Relaxed structures from a DFT study of interstitial H at the perfect screw dislocation in Ge (Fd-3m)

They can include metastable forms and reference structures, such as a clean host or a free molecule. Learned potentials proposed many of the starting structures, and made any amorphous part.

The defect in the dipole's cell (Ge576H, charge +1), relaxed in r2SCAN:
577
Lattice="21.2816 -19.7002 2.0054 20.7081 19.7002 -2.014 0 0 16.0607" pbc="T T T"
Ge 30.173 10.256 -1.006
Ge 27.838 9.488 -0.777
Ge 13.868 6.9 -0.657
Ge 13.874 9.358 -0.72
Ge 25.52 6.211 -0.566
Ge 16.189 10.206 -0.582
Ge 23.173 10.292 -0.569
Ge 25.487 13.593 -0.608
Ge 18.553 6.14 -0.489
Ge 20.866 6.987 -0.48
Ge 20.857 9.447 -0.524
Ge 16.188 12.666 -0.547
Ge 23.166 12.753 -0.516
Ge 18.502 13.509 -0.472
Ge 18.586 3.683 -0.343
Ge 18.477 15.967 -0.336
Ge 20.782 16.824 -0.314
Ge 20.717 19.279 -0.058
Ge 14.191 -0.476 0.05
Ge 16.448 0.38 -0.032
Ge 40.811 0.405 0.001
Ge 5.838 0.469 0.086
Ge 30.075 0.557 0.296
Ge 25.747 -3.677 0.427
Ge 14.116 -2.939 0.374
Ge 5.715 2.916 0.376
Ge 36.074 3.624 0.396
Ge 33.759 2.757 0.518
Ge 28.061 -2.827 0.593
Ge 8.048 3.663 0.633
Ge 11.827 -6.295 0.747
Ge 11.837 -3.875 0.668
Ge 8.048 6.141 0.739
Ge 30.479 -7.016 0.912
Ge 31.351 6.975 0.874
Ge 31.359 9.436 0.949
Ge 30.469 -9.474 0.972
Ge 10.367 9.401 1.028
Ge 9.473 -6.983 1.083
Ge 10.364 6.937 1.101
Ge 32.785 -6.182 1.241
Ge 28.997 6.284 1.209
Ge 12.7 10.185 1.244
Ge 28.987 3.864 1.286
Ge 26.676 10.296 1.282
Ge 26.674 12.763 1.345
Ge 32.79 -3.702 1.35
Ge 7.064 -2.775 1.439
Ge 12.754 2.795 1.406
Ge 15.052 6.106 1.4
Ge 17.363 9.403 1.442
Ge 24.349 9.48 1.419
Ge 22.04 6.172 1.534
Ge 17.37 6.944 1.492
Ge 24.353 7.02 1.454
Ge 19.678 10.246 1.483
Ge 19.668 12.704 1.529
Ge 15.016 13.481 1.451
Ge 21.981 13.551 1.516
Ge 4.749 -3.639 1.562
Ge 35.117 -2.94 1.594
Ge 26.709 2.922 1.578
Ge 15.071 3.644 1.551
Ge 10.755 -0.568 1.674
Ge 19.758 2.859 1.7
Ge 22.063 3.712 1.674
Ge 21.948 16.007 1.663
Ge 34.988 -0.491 1.876
Ge 26.63 0.455 1.901
Ge 17.54 -0.454 2.036
Ge 24.374 -0.401 1.99
Ge 2.291 0.438 1.987
Ge 12.972 0.367 1.964
Ge 19.84 0.405 1.981
Ge 37.305 0.375 1.983
Ge 6.973 -0.342 2.116
Ge 20.039 -16.841 2.273
Ge 22.345 -15.987 2.297
Ge 22.231 -3.703 2.309
Ge 17.593 -2.911 2.281
Ge 22.32 -13.529 2.435
Ge 19.952 -7.004 2.442
Ge 15.287 -3.756 2.384
Ge 24.536 -2.847 2.358
Ge 37.257 2.824 2.352
Ge 4.544 3.737 2.389
Ge 17.656 -12.767 2.476
Ge 24.635 -12.691 2.513
Ge 17.646 -10.305 2.529
Ge 24.633 -10.23 2.549
Ge 19.964 -9.464 2.487
Ge 15.301 -6.213 2.524
Ge 22.266 -6.161 2.455
Ge 15.335 -13.608 2.566
Ge 26.956 -6.932 2.632
Ge 10.626 -2.893 2.614
Ge 12.986 -9.495 2.735
Ge 26.95 -9.39 2.693
Ge 12.988 -7.045 2.741
Ge 29.317 -3.662 2.721
Ge 32.548 3.644 2.654
Ge 29.294 -6.138 2.83
Ge 9.202 3.002 2.767
Ge 32.546 6.113 2.799
Ge 30.097 0.599 2.935
Ge 9.104 0.593 3.05
Ge 30.175 10.27 3.014
Ge 33.987 -7.061 3.246
Ge 8.3 -6.128 3.162
Ge 30.197 3.011 3.207
Ge 11.554 6.103 3.177
Ge 8.316 -3.654 3.283
Ge 11.555 3.634 3.319
Ge 27.843 7.028 3.279
Ge 13.868 9.395 3.304
Ge 27.844 9.487 3.268
Ge 31.627 -2.895 3.369
Ge 13.875 6.929 3.367
Ge 16.192 10.213 3.435
Ge 23.169 10.286 3.441
Ge 25.483 13.581 3.393
Ge 18.545 6.132 3.523
Ge 25.523 6.207 3.454
Ge 20.86 6.979 3.53
Ge 20.853 9.439 3.487
Ge 16.183 12.672 3.47
Ge 23.163 12.745 3.494
Ge 18.497 13.517 3.546
Ge 36.287 -3.761 3.597
Ge 3.544 -2.836 3.631
Ge 16.263 2.817 3.618
Ge 25.537 3.747 3.578
Ge 38.592 -2.912 3.696
Ge 23.234 2.896 3.702
Ge 18.573 3.673 3.667
Ge 18.471 15.977 3.686
Ge 20.776 16.828 3.708
Ge 38.537 -0.454 3.934
Ge 27.969 -0.346 3.856
Ge 3.378 -0.393 3.985
Ge 21.003 -0.422 4.02
Ge 16.309 0.371 3.989
Ge 23.285 0.442 3.985
Ge 33.972 0.374 4.009
Ge 40.837 0.402 3.988
Ge 20.693 19.281 3.988
Ge 13.991 -0.491 4.099
Ge 5.636 0.457 4.067
Ge 23.521 -16.809 4.276
Ge 18.863 -16.028 4.316
Ge 18.762 -3.733 4.305
Ge 21.067 -2.877 4.282
Ge 31.758 -0.567 4.296
Ge 18.789 -6.191 4.443
Ge 25.743 -3.647 4.429
Ge 14.114 -2.939 4.389
Ge 5.712 2.919 4.392
Ge 36.07 3.648 4.425
Ge 18.833 -13.568 4.461
Ge 25.808 -13.507 4.523
Ge 21.15 -12.723 4.453
Ge 21.14 -10.262 4.496
Ge 23.459 -9.422 4.54
Ge 16.475 -7.03 4.519
Ge 23.451 -6.959 4.488
Ge 14.166 -12.786 4.623
Ge 16.48 -9.489 4.552
Ge 25.771 -6.115 4.589
Ge 11.78 -3.687 4.644
Ge 28.058 -2.779 4.559
Ge 33.752 2.803 4.564
Ge 28.13 -12.694 4.7
Ge 14.164 -10.33 4.691
Ge 28.131 -10.237 4.716
Ge 11.782 -6.166 4.748
Ge 7.992 3.854 4.688
Ge 8.003 6.273 4.767
Ge 30.469 -6.991 4.906
Ge 31.358 6.958 4.876
Ge 30.459 -9.454 4.974
Ge 10.369 9.417 5.03
Ge 31.357 9.424 4.957
Ge 9.467 -6.964 5.109
Ge 10.358 6.957 5.103
Ge 32.823 -6.301 5.236
Ge 29.042 6.164 5.235
Ge 32.834 -3.88 5.315
Ge 29.039 3.687 5.332
Ge 12.695 10.207 5.287
Ge 26.658 10.322 5.294
Ge 7.075 -2.816 5.419
Ge 15.052 6.089 5.413
Ge 24.341 9.484 5.432
Ge 26.657 12.777 5.364
Ge 12.766 2.756 5.454
Ge 22.032 6.176 5.547
Ge 17.37 6.937 5.508
Ge 24.341 7.027 5.459
Ge 17.364 9.399 5.457
Ge 19.682 10.244 5.496
Ge 19.674 12.704 5.54
Ge 15.016 13.484 5.474
Ge 21.989 13.553 5.529
Ge 4.755 -3.659 5.562
Ge 35.112 -2.939 5.603
Ge 26.709 2.93 5.59
Ge 15.081 3.622 5.571
Ge 9.072 0.547 5.69
Ge 19.75 2.861 5.709
Ge 22.055 3.717 5.682
Ge 21.961 16.012 5.673
Ge 35.19 -0.475 5.922
Ge 26.825 0.479 5.876
Ge 17.535 -0.457 6.001
Ge 6.856 -0.389 5.98
Ge 24.51 -0.39 5.997
Ge 19.816 0.406 5.966
Ge 37.447 0.377 6.005
Ge 12.855 0.322 6.129
Ge 2.286 0.435 6.056
Ge 20.047 -16.845 6.282
Ge 22.353 -15.996 6.307
Ge 22.243 -3.692 6.326
Ge 17.588 -2.911 6.286
Ge 22.327 -13.536 6.447
Ge 15.283 -3.761 6.403
Ge 24.554 -2.836 6.374
Ge 37.28 2.821 6.356
Ge 4.54 3.736 6.402
Ge 17.659 -12.755 6.494
Ge 24.642 -12.696 6.528
Ge 17.651 -10.295 6.546
Ge 19.969 -9.455 6.504
Ge 19.959 -6.996 6.461
Ge 15.302 -6.218 6.531
Ge 22.275 -6.151 6.471
Ge 15.341 -13.592 6.594
Ge 24.633 -10.237 6.562
Ge 26.951 -6.959 6.634
Ge 9.203 2.87 6.633
Ge 12.98 -9.494 6.717
Ge 26.959 -9.425 6.699
Ge 12.979 -7.034 6.705
Ge 29.274 -3.663 6.699
Ge 32.516 3.65 6.699
Ge 29.273 -6.138 6.835
Ge 10.628 -3.021 6.778
Ge 32.527 6.124 6.823
Ge 31.729 -0.612 6.931
Ge 30.174 10.258 7.022
Ge 10.726 -0.613 7.064
Ge 8.278 -6.123 7.187
Ge 31.624 -3.02 7.234
Ge 11.531 6.102 7.181
Ge 27.834 7.043 7.241
Ge 33.979 -7.034 7.307
Ge 8.276 -3.655 7.331
Ge 11.513 3.63 7.3
Ge 13.874 9.359 7.309
Ge 27.838 9.492 7.251
Ge 30.202 2.903 7.356
Ge 13.868 6.9 7.373
Ge 16.19 10.206 7.448
Ge 25.487 13.593 7.422
Ge 18.554 6.14 7.541
Ge 25.516 6.224 7.452
Ge 20.867 6.987 7.548
Ge 20.857 9.447 7.506
Ge 23.174 10.292 7.459
Ge 16.188 12.666 7.483
Ge 23.166 12.752 7.514
Ge 36.278 -3.759 7.606
Ge 3.566 -2.84 7.636
Ge 16.282 2.826 7.644
Ge 25.519 3.774 7.573
Ge 18.502 13.509 7.558
Ge 38.582 -2.909 7.722
Ge 23.224 2.898 7.706
Ge 18.586 3.683 7.686
Ge 18.477 15.967 7.695
Ge 20.782 16.823 7.717
Ge 33.853 0.329 7.872
Ge 23.275 0.438 7.945
Ge 38.53 -0.456 8.004
Ge 3.519 -0.393 8.007
Ge 20.976 -0.421 8.007
Ge 27.857 -0.377 8.011
Ge 16.448 0.38 7.997
Ge 40.812 0.404 8.033
Ge 20.717 19.278 7.974
Ge 14.191 -0.475 8.08
Ge 5.837 0.469 8.116
Ge 23.514 -16.808 8.302
Ge 18.875 -16.021 8.326
Ge 18.756 -3.726 8.317
Ge 21.063 -2.874 8.293
Ge 30.071 0.575 8.27
Ge 25.746 -3.674 8.438
Ge 14.117 -2.938 8.405
Ge 5.714 2.917 8.405
Ge 36.079 3.628 8.425
Ge 18.841 -13.564 8.472
Ge 25.809 -13.507 8.547
Ge 21.155 -12.722 8.463
Ge 21.143 -10.264 8.509
Ge 16.466 -7.029 8.536
Ge 23.449 -6.966 8.503
Ge 18.782 -6.186 8.456
Ge 33.764 2.765 8.543
Ge 14.152 -12.769 8.641
Ge 16.475 -9.488 8.569
Ge 23.46 -9.425 8.553
Ge 25.771 -6.136 8.598
Ge 28.053 -2.809 8.597
Ge 14.147 -10.302 8.705
Ge 11.837 -3.875 8.698
Ge 8.048 3.664 8.662
Ge 28.123 -12.674 8.766
Ge 28.127 -10.222 8.76
Ge 11.828 -6.294 8.777
Ge 8.047 6.142 8.766
Ge 30.473 -6.996 8.899
Ge 31.355 6.983 8.901
Ge 30.467 -9.459 8.986
Ge 10.365 9.407 9.046
Ge 31.361 9.443 8.978
Ge 9.473 -6.982 9.112
Ge 10.363 6.941 9.126
Ge 28.999 6.301 9.235
Ge 32.778 -6.172 9.266
Ge 28.993 3.883 9.305
Ge 12.699 10.187 9.27
Ge 26.677 10.296 9.312
Ge 32.776 -3.69 9.364
Ge 12.754 2.796 9.436
Ge 15.052 6.106 9.43
Ge 24.349 9.482 9.449
Ge 26.675 12.763 9.376
Ge 7.064 -2.774 9.469
Ge 17.371 6.943 9.522
Ge 24.353 7.024 9.479
Ge 17.363 9.402 9.473
Ge 19.679 10.246 9.513
Ge 15.014 13.482 9.479
Ge 21.982 13.549 9.547
Ge 4.749 -3.639 9.592
Ge 35.108 -2.937 9.621
Ge 26.693 2.996 9.581
Ge 15.072 3.644 9.581
Ge 22.04 6.175 9.564
Ge 19.669 12.704 9.56
Ge 10.755 -0.568 9.704
Ge 19.759 2.86 9.729
Ge 22.063 3.715 9.7
Ge 21.949 16.005 9.693
Ge 34.981 -0.488 9.905
Ge 26.587 0.545 9.853
Ge 24.364 -0.392 10.02
Ge 2.291 0.437 10.018
Ge 12.972 0.368 9.995
Ge 19.839 0.407 10.009
Ge 37.301 0.375 10.014
Ge 17.539 -0.453 10.066
Ge 6.974 -0.341 10.146
Ge 20.039 -16.841 10.303
Ge 22.345 -15.987 10.327
Ge 22.236 -3.698 10.341
Ge 17.595 -2.909 10.31
Ge 15.288 -3.755 10.414
Ge 24.546 -2.843 10.372
Ge 37.256 2.824 10.383
Ge 4.544 3.735 10.419
Ge 22.319 -13.53 10.464
Ge 17.659 -12.764 10.505
Ge 24.635 -12.693 10.543
Ge 19.967 -9.462 10.516
Ge 19.954 -7.001 10.472
Ge 22.27 -6.159 10.483
Ge 15.338 -13.603 10.595
Ge 17.648 -10.302 10.558
Ge 24.631 -10.233 10.578
Ge 15.303 -6.211 10.554
Ge 10.626 -2.893 10.645
Ge 26.95 -9.395 10.721
Ge 26.954 -6.937 10.654
Ge 29.342 -3.697 10.701
Ge 32.571 3.667 10.68
Ge 12.988 -9.492 10.764
Ge 12.99 -7.042 10.771
Ge 29.302 -6.17 10.845
Ge 9.201 3.003 10.797
Ge 32.552 6.132 10.829
Ge 30.185 0.653 10.892
Ge 30.176 10.272 11.045
Ge 9.104 0.594 11.079
Ge 8.3 -6.127 11.192
Ge 30.216 3.061 11.232
Ge 11.552 6.107 11.205
Ge 33.984 -7.059 11.269
Ge 8.316 -3.653 11.313
Ge 11.554 3.637 11.348
Ge 27.845 7.03 11.311
Ge 13.866 9.395 11.332
Ge 27.845 9.489 11.299
Ge 31.626 -2.894 11.401
Ge 13.874 6.929 11.396
Ge 25.483 13.58 11.424
Ge 25.52 6.221 11.486
Ge 20.854 9.439 11.518
Ge 16.191 10.213 11.464
Ge 23.17 10.283 11.473
Ge 16.182 12.672 11.498
Ge 23.164 12.742 11.526
Ge 36.284 -3.76 11.622
Ge 16.263 2.818 11.648
Ge 25.531 3.765 11.608
Ge 18.546 6.133 11.554
Ge 20.861 6.98 11.56
Ge 18.496 13.517 11.575
Ge 38.59 -2.912 11.725
Ge 3.545 -2.837 11.661
Ge 23.231 2.905 11.732
Ge 18.574 3.673 11.697
Ge 18.47 15.976 11.714
Ge 20.776 16.827 11.737
Ge 27.966 0.085 11.827
Ge 38.534 -0.454 11.964
Ge 3.378 -0.394 12.015
Ge 20.998 -0.42 12.049
Ge 16.309 0.372 12.019
Ge 23.277 0.45 12.012
Ge 33.956 0.372 12.039
Ge 40.835 0.401 12.019
Ge 20.693 19.28 12.017
Ge 13.99 -0.49 12.13
Ge 5.637 0.456 12.098
Ge 23.521 -16.81 12.307
Ge 18.862 -16.03 12.347
Ge 18.763 -3.732 12.335
Ge 21.068 -2.874 12.313
H 28.159 -1.562 12.309
Ge 31.739 -0.574 12.347
Ge 14.113 -2.938 12.419
Ge 5.712 2.918 12.423
Ge 18.83 -13.57 12.492
Ge 21.147 -12.728 12.483
Ge 21.134 -10.268 12.527
Ge 16.476 -7.028 12.549
Ge 23.435 -6.977 12.521
Ge 18.791 -6.189 12.473
Ge 25.685 -3.692 12.472
Ge 36.068 3.645 12.456
Ge 25.807 -13.509 12.554
Ge 16.483 -9.486 12.583
Ge 23.454 -9.436 12.571
Ge 25.761 -6.158 12.623
Ge 33.748 2.803 12.597
Ge 14.174 -12.778 12.652
Ge 28.129 -12.698 12.73
Ge 14.167 -10.324 12.722
Ge 28.13 -10.241 12.746
Ge 11.78 -3.686 12.675
Ge 28.088 -3.201 12.688
Ge 7.992 3.853 12.719
Ge 11.782 -6.165 12.779
Ge 8.002 6.272 12.799
Ge 30.476 -7.008 12.935
Ge 31.361 6.96 12.91
Ge 30.462 -9.467 13.002
Ge 31.357 9.426 12.989
Ge 9.467 -6.963 13.14
Ge 10.358 6.957 13.135
Ge 10.369 9.416 13.066
Ge 32.826 -6.307 13.265
Ge 32.84 -3.886 13.341
Ge 29.044 6.166 13.268
Ge 12.695 10.205 13.317
Ge 26.658 10.321 13.327
Ge 7.075 -2.817 13.45
Ge 29.049 3.686 13.377
Ge 15.051 6.089 13.443
Ge 26.657 12.776 13.396
Ge 12.765 2.757 13.484
Ge 17.37 6.937 13.539
Ge 24.344 7.023 13.5
Ge 17.363 9.399 13.487
Ge 24.342 9.481 13.467
Ge 19.681 10.244 13.527
Ge 15.017 13.483 13.503
Ge 4.755 -3.66 13.593
Ge 35.116 -2.938 13.631
Ge 26.705 2.962 13.629
Ge 15.08 3.622 13.601
Ge 22.031 6.178 13.579
Ge 19.673 12.704 13.57
Ge 21.989 13.552 13.559
Ge 9.072 0.547 13.72
Ge 19.751 2.861 13.741
Ge 22.055 3.72 13.716
Ge 21.96 16.012 13.703
Ge 17.534 -0.456 14.032
Ge 35.181 -0.475 13.951
Ge 6.856 -0.389 14.011
Ge 24.492 -0.393 14.022
Ge 19.816 0.406 14
Ge 37.441 0.376 14.034
Ge 26.798 0.511 13.963
Ge 2.286 0.434 14.086
Ge 12.855 0.323 14.159
Ge 20.045 -16.846 14.313
Ge 22.351 -15.999 14.338
Ge 17.587 -2.91 14.316
Ge 15.283 -3.761 14.432
Ge 22.238 -3.691 14.359
Ge 24.551 -2.837 14.43
Ge 37.278 2.82 14.388
Ge 4.54 3.734 14.433
Ge 22.324 -13.54 14.478
Ge 17.658 -12.756 14.525
Ge 19.968 -9.456 14.536
Ge 19.957 -6.997 14.493
Ge 22.273 -6.153 14.505
Ge 15.339 -13.594 14.625
Ge 24.64 -12.703 14.559
Ge 17.649 -10.296 14.577
Ge 24.627 -10.247 14.595
Ge 15.302 -6.218 14.561
Ge 12.981 -9.493 14.749
Ge 26.956 -9.444 14.733
Ge 12.979 -7.033 14.735
Ge 26.944 -6.982 14.678
Ge 9.203 2.869 14.664
Ge 32.511 3.642 14.734
Ge 29.317 -3.774 14.835
Ge 10.628 -3.021 14.808
Ge 29.286 -6.227 14.898
Ge 32.525 6.117 14.857
Ge 31.714 -0.623 14.992
Ge 10.726 -0.613 15.094
Ge 8.278 -6.123 15.218
Ge 11.531 6.103 15.213
Ge 33.98 -7.038 15.339
Ge 31.653 -3.039 15.276
Ge 11.513 3.63 15.331
Ge 27.835 7.038 15.277
Ge 8.276 -3.655 15.362
Ge 30.202 2.88 15.404
Ge 36.28 -3.76 15.636
Ge 25.525 3.755 15.643
Ge 3.566 -2.84 15.666
Ge 16.281 2.826 15.675
Ge 23.223 2.896 15.739
Ge 38.583 -2.909 15.751
Ge 33.851 0.32 15.906
Ge 38.529 -0.457 16.031
Ge 3.519 -0.393 16.037
Ge 20.976 -0.422 16.038
Ge 23.277 0.438 15.986
Ge 27.871 -0.398 16.057
Ge 23.514 -16.809 16.333
Ge 18.752 -3.728 16.348
Ge 21.057 -2.876 16.327
Ge 18.873 -16.022 16.357
Ge 18.839 -13.565 16.503
Ge 21.153 -12.724 16.494
Ge 21.141 -10.266 16.54
Ge 23.447 -6.968 16.536
Ge 18.78 -6.188 16.488
Ge 25.809 -13.51 16.58
Ge 16.473 -9.49 16.6
Ge 23.458 -9.428 16.585
Ge 16.464 -7.031 16.567
Ge 25.768 -6.139 16.637
Ge 14.15 -12.773 16.673
Ge 14.146 -10.305 16.736
Ge 28.123 -12.679 16.799
Ge 28.127 -10.227 16.797
